Relaxed structures from a DFT study of the etch step (*Si)(*SiH)2SiBr + HF(g) → (*Si)(*SiH)SiBrF + *SiH2 (HF breaking the Si-Si chain bond) on Si(110), with one H on each top Si atom

They can include metastable forms, forms that only their symmetry keeps from distorting, and reference structures, such as a clean host or a free molecule. Many lattices were held, and may come from another functional. Learned potentials proposed many of the starting structures, and made any amorphous part.

A slab (1 Br, 1 F, 24 H and 60 Si atoms), relaxed in r2SCAN+rVV10 with the first 24 atoms held:
86
Lattice="11.531 0 0 0 10.8715 0 0 0 25" pbc="T T F"
H 0 0.874 6
H 3.844 0.874 6
H 7.687 0.874 6
H 1.922 3.203 6
H 5.766 3.203 6
H 9.609 3.203 6
H 0 6.309 6
H 3.844 6.309 6
H 7.687 6.309 6
H 1.922 8.639 6
H 5.766 8.639 6
H 9.609 8.639 6
Si 0 0 7.214
Si 3.844 0 7.214
Si 7.687 0 7.214
Si 1.922 4.077 7.214
Si 5.766 4.077 7.214
Si 9.609 4.077 7.214
Si 0 5.436 7.214
Si 3.844 5.436 7.214
Si 7.687 5.436 7.214
Si 1.922 9.513 7.214
Si 5.766 9.513 7.214
Si 9.609 9.513 7.214
Si 0 1.362 9.124
Si 3.844 1.359 9.128
Si 7.687 1.359 9.128
Si 1.923 2.716 9.126
Si 5.766 2.717 9.129
Si 9.608 2.716 9.126
Si 0 6.794 9.126
Si 3.845 6.795 9.125
Si 7.686 6.795 9.125
Si 1.922 8.153 9.126
Si 5.765 8.155 9.128
Si 9.609 8.153 9.126
Si 0.001 0.006 11.041
Si 3.844 0.005 11.05
Si 7.686 0.004 11.05
Si 1.924 4.07 11.046
Si 9.608 4.071 11.045
Si 0.001 5.424 11.037
Si 3.843 5.432 11.04
Si 7.687 5.431 11.038
Si 1.92 9.518 11.039
Si 5.765 9.518 11.043
Si 9.612 9.52 11.037
Si 5.764 4.074 11.053
Si 0.002 6.78 12.95
Si 3.841 6.807 12.942
Si 7.69 6.819 12.933
Si 1.912 8.149 12.945
Si 9.625 8.151 12.943
Si 3.838 1.35 12.983
Si 0.002 1.354 12.968
Si 7.69 1.351 12.983
Si 1.922 2.716 12.97
Si 5.764 2.707 12.98
Si 9.609 2.712 12.966
Si 5.762 8.166 12.962
Si 5.755 4.152 14.842
Si 7.706 5.44 14.825
Si 1.924 4.086 14.877
Si 9.614 4.081 14.873
Si 0.001 5.429 14.871
Si 3.821 5.464 14.863
Si 1.915 9.494 14.862
Si 5.765 9.516 14.886
Si 9.618 9.496 14.858
Si 0.002 10.846 14.869
Si 3.829 10.838 14.884
Si 7.702 10.837 14.882
H 7.716 6.315 16.048
H 0 0.842 16.086
H 3.778 0.82 16.104
H 7.757 0.814 16.104
H 1.934 3.223 16.095
H 9.587 3.224 16.096
H 3.84 6.33 16.077
H 11.527 6.309 16.077
H 1.907 8.614 16.069
H 5.764 8.626 16.086
H 9.623 8.614 16.065
Br 5.784 3.017 16.79
H 6.519 6.365 17.32
F 5.866 6.591 17.941

A slab (1 Br, 1 F, 24 H and 60 Si atoms), relaxed in r2SCAN+rVV10 with the first 24 atoms held:
86
Lattice="11.531 0 0 0 10.8715 0 0 0 25" pbc="T T F"
H 0 0.874 6
H 3.844 0.874 6
H 7.687 0.874 6
H 1.922 3.203 6
H 5.766 3.203 6
H 9.609 3.203 6
H 0 6.309 6
H 3.844 6.309 6
H 7.687 6.309 6
H 1.922 8.639 6
H 5.766 8.639 6
H 9.609 8.639 6
Si 0 0 7.214
Si 3.844 0 7.214
Si 7.687 0 7.214
Si 1.922 4.077 7.214
Si 5.766 4.077 7.214
Si 9.609 4.077 7.214
Si 0 5.436 7.214
Si 3.844 5.436 7.214
Si 7.687 5.436 7.214
Si 1.922 9.513 7.214
Si 5.766 9.513 7.214
Si 9.609 9.513 7.214
Si 0 1.362 9.124
Si 3.844 1.359 9.128
Si 7.686 1.359 9.128
Si 1.923 2.716 9.126
Si 5.765 2.717 9.129
Si 9.607 2.716 9.125
Si 0 6.795 9.126
Si 3.844 6.795 9.125
Si 7.686 6.795 9.124
Si 1.922 8.153 9.126
Si 5.764 8.154 9.127
Si 9.609 8.153 9.126
Si 0.001 0.006 11.04
Si 3.844 0.004 11.049
Si 7.686 0.004 11.049
Si 1.923 4.07 11.045
Si 9.608 4.071 11.045
Si 0 5.424 11.037
Si 3.843 5.432 11.04
Si 7.687 5.431 11.038
Si 1.92 9.518 11.038
Si 5.765 9.518 11.043
Si 9.612 9.52 11.037
Si 5.764 4.073 11.053
Si 0.001 6.781 12.949
Si 3.84 6.807 12.941
Si 7.69 6.819 12.932
Si 1.911 8.15 12.945
Si 9.624 8.152 12.943
Si 3.838 1.349 12.982
Si 7.691 1.35 12.982
Si 0.002 1.353 12.967
Si 1.922 2.715 12.968
Si 5.764 2.705 12.978
Si 9.61 2.711 12.964
Si 5.761 8.166 12.962
Si 5.755 4.151 14.839
Si 7.707 5.439 14.824
Si 1.925 4.086 14.875
Si 9.616 4.08 14.871
Si 0.003 5.428 14.87
Si 3.822 5.464 14.861
Si 1.914 9.494 14.862
Si 5.764 9.516 14.887
Si 9.617 9.496 14.86
Si 0 10.846 14.87
Si 3.828 10.838 14.884
Si 7.701 10.837 14.882
H 7.718 6.312 16.049
H 3.777 0.82 16.103
H 7.755 0.816 16.104
H 11.53 0.843 16.085
H 1.936 3.222 16.093
H 9.588 3.224 16.093
H 3.846 6.327 16.077
H 11.527 6.306 16.077
H 1.906 8.613 16.068
H 5.764 8.625 16.086
H 9.622 8.613 16.065
Br 5.781 3.024 16.793
H 6.528 6.35 17.33
F 5.905 6.645 17.953

A slab (1 Br, 1 F, 24 H and 60 Si atoms), relaxed in r2SCAN+rVV10 with the first 24 atoms held:
86
Lattice="11.531 0 0 0 10.8715 0 0 0 25" pbc="T T F"
H 0 0.874 6
H 3.844 0.874 6
H 7.687 0.874 6
H 1.922 3.203 6
H 5.766 3.203 6
H 9.609 3.203 6
H 0 6.309 6
H 3.844 6.309 6
H 7.687 6.309 6
H 1.922 8.639 6
H 5.766 8.639 6
H 9.609 8.639 6
Si 0 0 7.214
Si 3.844 0 7.214
Si 7.687 0 7.214
Si 1.922 4.077 7.214
Si 5.766 4.077 7.214
Si 9.609 4.077 7.214
Si 0 5.436 7.214
Si 3.844 5.436 7.214
Si 7.687 5.436 7.214
Si 1.922 9.513 7.214
Si 5.766 9.513 7.214
Si 9.609 9.513 7.214
Si 0 1.363 9.123
Si 3.844 1.359 9.128
Si 7.687 1.359 9.128
Si 1.923 2.717 9.125
Si 5.766 2.717 9.13
Si 9.608 2.717 9.126
Si 0 6.795 9.126
Si 3.845 6.795 9.126
Si 7.686 6.795 9.125
Si 1.922 8.153 9.126
Si 5.766 8.155 9.128
Si 9.609 8.153 9.126
Si 0.001 0.008 11.041
Si 3.845 0.004 11.049
Si 7.688 0.004 11.049
Si 1.923 4.07 11.045
Si 9.608 4.07 11.045
Si -0.001 5.425 11.037
Si 3.843 5.432 11.041
Si 7.688 5.431 11.04
Si 1.92 9.52 11.037
Si 5.766 9.518 11.044
Si 9.613 9.519 11.038
Si 5.765 4.074 11.056
Si -0.001 6.783 12.949
Si 3.839 6.812 12.94
Si 7.691 6.811 12.938
Si 1.909 8.152 12.944
Si 9.62 8.152 12.944
Si 3.839 1.348 12.984
Si 7.694 1.348 12.983
Si 0.001 1.357 12.967
Si 1.923 2.716 12.969
Si 5.767 2.702 12.982
Si 9.609 2.716 12.969
Si 5.765 8.163 12.962
Si 5.765 4.175 14.821
Si 1.922 4.088 14.873
Si 9.607 4.088 14.873
Si -0.001 5.429 14.868
Si 3.818 5.466 14.858
Si 7.712 5.467 14.857
Si 1.912 9.495 14.861
Si 5.766 9.508 14.89
Si 9.619 9.496 14.862
Si 0 10.849 14.868
Si 3.83 10.833 14.883
Si 7.7 10.833 14.883
H 0 0.845 16.085
H 3.782 0.816 16.103
H 7.748 0.816 16.103
H 1.937 3.226 16.093
H 9.593 3.225 16.092
H -0.001 6.309 16.075
H 3.846 6.325 16.077
H 7.684 6.326 16.076
H 1.903 8.614 16.067
H 5.767 8.616 16.088
H 9.628 8.616 16.069
Br 5.765 3.026 16.8
H 5.771 5.108 17.894
F 5.77 6.011 18.131

A slab (1 Br, 1 F, 24 H and 60 Si atoms), relaxed in r2SCAN+rVV10 with the first 24 atoms held:
86
Lattice="11.531 0 0 0 10.8715 0 0 0 25" pbc="T T F"
H 0 0.874 6
H 3.844 0.874 6
H 7.687 0.874 6
H 1.922 3.203 6
H 5.766 3.203 6
H 9.609 3.203 6
H 0 6.309 6
H 3.844 6.309 6
H 7.687 6.309 6
H 1.922 8.639 6
H 5.766 8.639 6
H 9.609 8.639 6
Si 0 0 7.214
Si 3.844 0 7.214
Si 7.687 0 7.214
Si 1.922 4.077 7.214
Si 5.766 4.077 7.214
Si 9.609 4.077 7.214
Si 0 5.436 7.214
Si 3.844 5.436 7.214
Si 7.687 5.436 7.214
Si 1.922 9.513 7.214
Si 5.766 9.513 7.214
Si 9.609 9.513 7.214
Si 0.018 1.376 9.111
Si 3.851 1.369 9.125
Si 7.676 1.367 9.125
Si 1.934 2.726 9.12
Si 9.608 2.706 9.118
Si 3.849 6.781 9.14
Si 7.675 6.786 9.121
Si 11.525 6.793 9.118
Si 1.922 8.14 9.118
Si 5.761 8.153 9.125
Si 9.602 8.152 9.123
Si 5.768 2.738 9.174
Si 0.027 0.029 11.023
Si 3.829 -0.001 11.029
Si 9.601 4.057 11.033
Si 7.689 5.424 11.036
Si 11.523 5.408 11.012
Si 1.927 9.5 11.026
Si 5.753 9.527 11.03
Si 9.627 9.59 10.983
Si 7.67 0.026 11.05
Si 1.925 4.062 11.051
Si 3.849 5.415 11.067
Si 5.758 4.051 11.169
Si 7.789 6.951 12.805
Si 11.528 6.809 12.878
Si 1.942 8.095 12.909
Si 5.785 8.153 12.926
Si 9.69 8.265 12.879
Si 3.783 1.28 12.995
Si 7.663 1.346 13.01
Si 11.514 1.356 12.967
Si 1.904 2.711 12.979
Si 9.586 2.714 12.965
Si 3.888 6.753 12.992
Si 5.691 2.634 13.129
H 6.555 4.934 14.229
Si 7.828 5.627 14.674
Si 9.618 4.143 14.825
Si 11.516 5.496 14.797
Si 1.863 9.401 14.826
Si 3.786 10.693 14.844
Si 1.863 4.121 14.86
Si 5.772 9.463 14.859
Si 9.62 9.518 14.861
Si 0.014 10.841 14.865
Si 7.679 10.827 14.899
Si 3.823 5.428 14.96
Si 5.448 3.739 15.269
H 7.514 6.344 15.937
H 11.51 6.368 16.01
H 1.827 8.524 16.035
H 9.638 8.571 16.017
H 3.702 0.58 16.109
H 0.074 0.828 16.086
H 7.67 0.823 16.114
H 1.685 3.271 16.067
H 9.568 3.355 16.088
F 6.845 3.71 16.109
H 5.781 8.562 16.051
H 3.758 6.324 16.152
Br 4.392 2.79 17.063

A slab (1 Br, 1 F, 24 H and 60 Si atoms), relaxed in r2SCAN+rVV10 with the first 24 atoms held:
86
Lattice="11.531 0 0 0 10.8715 0 0 0 25" pbc="T T F"
H 0 0.874 6
H 3.844 0.874 6
H 7.687 0.874 6
H 1.922 3.203 6
H 5.766 3.203 6
H 9.609 3.203 6
H 0 6.31 6
H 3.844 6.31 6
H 7.687 6.31 6
H 1.922 8.639 6
H 5.766 8.639 6
H 9.609 8.639 6
Si 0 0 7.214
Si 3.844 0 7.214
Si 7.687 0 7.214
Si 1.922 4.077 7.214
Si 5.766 4.077 7.214
Si 9.609 4.077 7.214
Si 0 5.436 7.214
Si 3.844 5.436 7.214
Si 7.687 5.436 7.214
Si 1.922 9.513 7.214
Si 5.766 9.513 7.214
Si 9.609 9.513 7.214
Si 0.007 1.372 9.117
Si 3.849 1.364 9.118
Si 7.689 1.363 9.126
Si 1.929 2.722 9.119
Si 5.772 2.725 9.144
Si 9.608 2.72 9.13
Si 3.849 6.801 9.124
Si 11.518 6.79 9.119
Si 1.908 8.136 9.11
Si 5.775 8.152 9.125
Si 9.602 8.154 9.132
Si 7.682 6.778 9.152
Si 0.013 0.031 11.038
Si 7.701 0.019 11.05
Si 1.927 4.091 11.026
Si 3.85 5.44 11.04
Si 11.519 5.429 11.031
Si 1.908 9.493 11.014
Si 5.787 9.516 11.035
Si 9.632 9.547 11.029
Si 3.831 10.817 10.985
Si 5.749 4.067 11.095
Si 9.601 4.074 11.053
Si 7.685 5.429 11.1
Si 3.752 1.238 12.911
Si 11.515 1.423 12.943
Si 5.649 2.576 12.945
Si 1.934 2.724 12.927
Si 0.005 6.798 12.93
Si 1.93 8.115 12.914
Si 7.67 1.371 12.981
Si 9.576 2.777 13.01
Si 3.894 6.801 12.952
Si 7.737 6.846 12.988
Si 5.802 8.173 12.959
Si 9.648 8.22 12.955
Si 0.042 0.054 14.828
Si 2.032 4.096 14.823
Si 0.14 5.444 14.832
Si 1.863 9.449 14.816
Si 3.781 10.748 14.829
Si 7.678 0.015 14.888
Si 9.724 4.171 14.916
Si 3.96 5.455 14.88
Si 5.772 9.517 14.878
Si 9.647 9.623 14.862
Si 5.471 3.677 15.014
Si 8.249 5.985 15.117
F 7.053 3.686 15.352
H 9.113 7.049 15.683
H 3.654 0.717 16.04
H 1.953 3.238 16.04
H 7.086 5.941 16.04
H 0.178 6.32 16.041
H 1.81 8.588 16.036
H 0.11 0.896 16.06
H 7.667 0.894 16.095
H 9.718 3.308 16.133
H 3.935 6.276 16.124
H 5.782 8.625 16.077
H 9.74 8.861 16.137
Br 4.852 2.819 16.995
